Relaxed structures: P63/mmc Tm(0001) on Fd-3m LaMg2(110)

10 cells of Tm(0001) on 2 of LaMg2(110), with [1-100] along [1-10]; the film is strained by +0.8% and −1.2% in the plane and +0.2% along its normal. The learned potential PET-MAD placed the film on the substrate, for up to three pairs of terminations. DFT then relaxed up to 6 Å on each side of the interface, with the rest of the substrate held and the rest of the film rigid, and the same atoms of each slab alone.

The interface (La16Mg32Tm50), relaxed in r2SCAN+rVV10:
98
Lattice="6.1934 0 0 0 17.5177 0 0 0 38.4" pbc="T T F"
Mg 6.19 3.425 6.823
Mg 3.099 7.51 6.82
Mg 6.19 12.184 6.823
Mg 3.099 16.269 6.82
Mg 1.542 1.086 8.269
Mg 4.64 1.092 8.274
La 3.087 4.386 8.303
La 0.006 6.554 8.302
Mg 1.542 9.845 8.269
Mg 4.64 9.851 8.274
La 3.087 13.145 8.303
La 0.006 15.313 8.302
Mg 0 3.299 9.819
Mg 3.097 7.641 9.815
Mg 0 12.057 9.819
Mg 3.097 16.4 9.815
La 3.098 2.196 11.325
Mg 1.55 5.472 11.35
Mg 4.645 5.475 11.349
La 6.188 8.752 11.33
La 3.098 10.955 11.325
Mg 1.55 14.23 11.35
Mg 4.645 14.234 11.349
La 6.188 17.511 11.33
Mg 6.189 3.286 12.914
Mg 3.097 7.675 12.909
Mg 0.002 12.033 12.912
Mg 3.091 16.418 12.916
Mg 1.542 1.094 14.42
Mg 4.635 1.094 14.42
La 6.19 6.582 14.379
Mg 1.557 9.852 14.414
Mg 4.652 9.851 14.414
La 3.093 13.123 14.382
La 3.086 4.431 14.473
La 6.184 15.272 14.476
Mg 6.175 3.304 16.029
Mg 3.081 16.408 16.04
Mg 3.106 7.693 16.07
Mg 0.011 11.999 16.076
La 3.089 2.187 17.434
La 0.032 8.546 17.357
La 3.134 11.138 17.369
La 6.19 17.511 17.432
Mg 1.509 5.492 17.52
Mg 4.622 5.509 17.513
Mg 1.529 14.182 17.513
Mg 4.604 14.2 17.519
Tm 6.1 3.528 19.808
Tm 3.049 8.793 19.818
Tm 6.147 10.892 19.817
Tm 3.003 16.164 19.806
Tm 3.014 5.366 20.305
Tm 6.081 7.071 20.279
Tm 2.984 12.627 20.278
Tm 6.109 14.321 20.305
Tm 6.05 0.242 20.558
Tm 2.952 1.927 20.556
Tm 1.027 8.973 22.772
Tm 4.124 10.711 22.765
Tm 0.967 5.414 22.92
Tm 4.05 7.242 22.912
Tm 0.953 12.442 22.913
Tm 4.065 14.27 22.922
Tm 4.055 0.149 23.016
Tm 0.959 2.017 23.017
Tm 4.161 3.711 22.95
Tm 1.065 15.972 22.95
Tm 6.128 0.207 25.65
Tm 3.031 1.959 25.65
Tm 6.128 3.71 25.65
Tm 3.031 5.462 25.65
Tm 6.128 7.214 25.65
Tm 3.031 8.966 25.65
Tm 6.128 10.717 25.65
Tm 3.031 12.469 25.65
Tm 6.128 14.221 25.65
Tm 3.031 15.973 25.65
Tm 4.081 0.199 28.555
Tm 0.985 1.951 28.555
Tm 4.081 3.702 28.555
Tm 0.985 5.454 28.555
Tm 4.081 7.206 28.555
Tm 0.985 8.958 28.555
Tm 4.081 10.71 28.555
Tm 0.985 12.461 28.555
Tm 4.081 14.213 28.555
Tm 0.985 15.965 28.555
Tm 6.12 0.194 31.344
Tm 3.023 1.946 31.344
Tm 6.12 3.698 31.344
Tm 3.023 5.45 31.344
Tm 6.12 7.201 31.344
Tm 3.023 8.953 31.344
Tm 6.12 10.705 31.344
Tm 3.023 12.457 31.344
Tm 6.12 14.208 31.344
Tm 3.023 15.96 31.344

The strained slab of P63/mmc Tm(0001) alone (Tm50), relaxed in r2SCAN+rVV10:
50
Lattice="6.1934 0 0 0 17.5177 0 0 0 25.6" pbc="T T F"
Tm 6.111 0.207 7.345
Tm 3.013 1.959 7.335
Tm 6.111 3.711 7.348
Tm 3.013 5.463 7.339
Tm 6.111 7.214 7.338
Tm 3.014 8.966 7.344
Tm 6.11 10.718 7.341
Tm 3.014 12.47 7.339
Tm 6.111 14.222 7.34
Tm 3.013 15.973 7.341
Tm 4.08 0.207 10.047
Tm 0.984 1.959 10.05
Tm 4.08 3.711 10.047
Tm 0.984 5.463 10.049
Tm 4.08 7.214 10.047
Tm 0.983 8.966 10.048
Tm 4.08 10.718 10.049
Tm 0.984 12.47 10.047
Tm 4.081 14.221 10.047
Tm 0.984 15.973 10.049
Tm 6.129 0.209 12.815
Tm 3.032 1.961 12.815
Tm 6.129 3.712 12.815
Tm 3.032 5.464 12.815
Tm 6.129 7.216 12.815
Tm 3.032 8.968 12.815
Tm 6.129 10.72 12.815
Tm 3.032 12.471 12.815
Tm 6.129 14.223 12.815
Tm 3.032 15.975 12.815
Tm 4.082 0.201 15.72
Tm 0.985 1.953 15.72
Tm 4.082 3.704 15.72
Tm 0.985 5.456 15.72
Tm 4.082 7.208 15.72
Tm 0.985 8.96 15.72
Tm 4.082 10.712 15.72
Tm 0.985 12.463 15.72
Tm 4.082 14.215 15.72
Tm 0.985 15.967 15.72
Tm 6.121 0.196 18.509
Tm 3.024 1.948 18.509
Tm 6.121 3.7 18.509
Tm 3.024 5.452 18.509
Tm 6.121 7.203 18.509
Tm 3.024 8.955 18.509
Tm 6.121 10.707 18.509
Tm 3.024 12.459 18.509
Tm 6.121 14.21 18.509
Tm 3.024 15.962 18.509

The interface (La16Mg32Tm50), relaxed in r2SCAN+rVV10:
98
Lattice="6.1934 0 0 0 17.5177 0 0 0 38.4" pbc="T T F"
Mg 1.547 5.476 7.167
Mg 4.639 5.47 7.165
Mg 1.547 14.235 7.167
Mg 4.639 14.229 7.165
La 3.1 2.269 7.27
La 6.189 8.668 7.275
La 3.1 11.028 7.27
La 6.189 17.427 7.275
Mg 0.001 3.209 8.493
Mg 3.098 7.732 8.498
Mg 0.001 11.968 8.493
Mg 3.098 16.491 8.498
La 3.093 4.299 10.013
La 6.19 6.649 10.008
La 3.093 13.058 10.013
La 6.19 15.408 10.008
Mg 1.549 1.097 10.13
Mg 4.648 1.092 10.131
Mg 1.549 9.856 10.13
Mg 4.648 9.851 10.131
Mg 0 3.285 11.599
Mg 3.097 7.664 11.599
Mg 0 12.043 11.599
Mg 3.097 16.423 11.599
Mg 4.637 5.483 13.132
Mg 1.552 14.227 13.126
La 6.191 0.009 13.195
La 3.091 2.181 13.194
Mg 1.538 5.49 13.158
Mg 4.647 14.224 13.15
La 6.173 8.807 13.252
La 3.089 10.89 13.27
Mg 0.032 3.286 14.62
Mg 6.154 12.035 14.649
Mg 3.131 16.435 14.598
Mg 3.054 7.671 14.685
La 3.031 13.13 16.246
Mg 1.603 1.018 16.349
Mg 4.686 1.168 16.253
La 3.217 4.31 16.349
La 6.058 6.55 16.284
La 0.232 15.406 16.343
Mg 1.415 9.884 16.419
Mg 4.519 9.809 16.588
Mg 3.411 16.334 17.446
Mg 0.165 3.323 17.517
Mg 6.129 12.29 17.505
Mg 2.912 7.441 17.578
Tm 5.314 0.517 19.497
Tm 2.272 2.029 19.48
Tm 1.744 5.471 19.739
Tm 5.196 7.475 19.729
Tm 1.807 9.412 19.714
Tm 5.029 14.487 19.709
Tm 4.889 10.822 19.835
Tm 2.054 12.789 19.776
Tm 4.813 4.165 19.924
Tm 1.887 16.119 19.972
Tm 6.193 2.233 22.345
Tm 2.988 7.447 22.329
Tm 3.099 0.472 22.423
Tm 6.117 12.718 22.428
Tm 2.978 3.928 22.55
Tm 6.064 5.74 22.54
Tm 6.097 9.204 22.493
Tm 2.992 10.972 22.51
Tm 3.027 14.452 22.531
Tm 6.1 16.24 22.515
Tm 5.04 0.456 25.21
Tm 1.943 2.208 25.21
Tm 5.04 3.959 25.21
Tm 1.943 5.711 25.21
Tm 5.04 7.463 25.21
Tm 1.943 9.215 25.21
Tm 5.04 10.966 25.21
Tm 1.943 12.718 25.21
Tm 5.04 14.47 25.21
Tm 1.943 16.222 25.21
Tm 2.993 0.448 28.115
Tm 6.09 2.2 28.115
Tm 2.993 3.951 28.115
Tm 6.09 5.703 28.115
Tm 2.993 7.455 28.115
Tm 6.09 9.207 28.115
Tm 2.993 10.959 28.115
Tm 6.09 12.71 28.115
Tm 2.993 14.462 28.115
Tm 6.09 16.214 28.115
Tm 5.032 0.443 30.904
Tm 1.935 2.195 30.904
Tm 5.032 3.947 30.904
Tm 1.935 5.699 30.904
Tm 5.032 7.45 30.904
Tm 1.935 9.202 30.904
Tm 5.032 10.954 30.904
Tm 1.935 12.706 30.904
Tm 5.032 14.457 30.904
Tm 1.935 16.209 30.904

The interface (La16Mg32Tm50), relaxed in r2SCAN+rVV10:
98
Lattice="6.1934 0 0 0 17.5177 0 0 0 38.4" pbc="T T F"
Mg 6.191 3.549 6.596
Mg 6.191 12.308 6.596
Mg 1.536 1.199 8.035
Mg 4.644 1.201 8.037
Mg 1.536 9.957 8.035
Mg 4.644 9.96 8.037
La 3.091 4.404 8.057
La 0.004 6.64 8.146
La 3.091 13.163 8.057
La 0.004 15.399 8.146
Mg 3.097 7.663 9.432
Mg 3.097 16.422 9.432
Mg 6.192 3.361 9.566
Mg 6.192 12.12 9.566
La 6.19 8.706 10.967
La 6.19 17.465 10.967
La 3.092 2.219 11.057
Mg 1.558 5.491 11.079
Mg 4.638 5.498 11.079
La 3.092 10.977 11.057
Mg 1.558 14.25 11.079
Mg 4.638 14.257 11.079
Mg 0 3.285 12.583
Mg 3.097 7.664 12.583
Mg 0 12.043 12.583
Mg 3.097 16.423 12.583
Mg 1.541 1.125 14.134
Mg 1.531 9.871 14.121
La 6.187 15.313 14.133
Mg 4.66 1.13 14.152
La 3.064 4.394 14.187
Mg 4.665 9.859 14.151
La 3.091 13.168 14.181
La 6.152 6.51 14.26
Mg 3.066 7.637 15.54
Mg 3.135 16.389 15.509
Mg 6.172 12.074 15.728
Mg 6.158 3.279 15.862
La 3.088 11.081 17.144
La 2.999 2.222 17.244
La 0.217 17.439 17.182
Mg 4.498 5.392 17.287
La 0.289 8.893 17.312
Mg 1.47 14.219 17.336
Mg 4.661 14.19 17.28
Mg 1.448 5.553 17.55
Mg 3.52 8.021 18.288
Mg 3.352 16.517 18.296
Tm 5.779 12.226 19.792
Tm 5.475 1.937 20.041
Tm 5.785 15.832 20.248
Tm 2.458 3.74 20.263
Tm 5.462 5.493 20.328
Tm 2.691 14.062 20.312
Tm 2.548 10.438 20.422
Tm 2.332 0.393 20.604
Tm 5.578 8.859 20.598
Tm 2.276 6.976 20.7
Tm 0.469 3.599 22.959
Tm 3.626 12.342 23.031
Tm 0.484 14.082 22.972
Tm 3.533 15.885 23.049
Tm 0.359 0.114 23.107
Tm 3.561 1.925 23.128
Tm 0.473 10.661 23.056
Tm 3.541 5.316 23.155
Tm 0.371 7.107 23.216
Tm 3.508 8.852 23.192
Tm 2.48 0.106 25.828
Tm 5.577 1.858 25.828
Tm 2.48 3.61 25.828
Tm 5.577 5.361 25.828
Tm 2.48 7.113 25.828
Tm 5.577 8.865 25.828
Tm 2.48 10.617 25.828
Tm 5.577 12.368 25.828
Tm 2.48 14.12 25.828
Tm 5.577 15.872 25.828
Tm 0.433 0.098 28.734
Tm 3.53 1.85 28.734
Tm 0.433 3.602 28.734
Tm 3.53 5.353 28.734
Tm 0.433 7.105 28.734
Tm 3.53 8.857 28.734
Tm 0.433 10.609 28.734
Tm 3.53 12.361 28.734
Tm 0.433 14.112 28.734
Tm 3.53 15.864 28.734
Tm 2.472 0.093 31.523
Tm 5.569 1.845 31.523
Tm 2.472 3.597 31.523
Tm 5.569 5.349 31.523
Tm 2.472 7.101 31.523
Tm 5.569 8.852 31.523
Tm 2.472 10.604 31.523
Tm 5.569 12.356 31.523
Tm 2.472 14.108 31.523
Tm 5.569 15.859 31.523
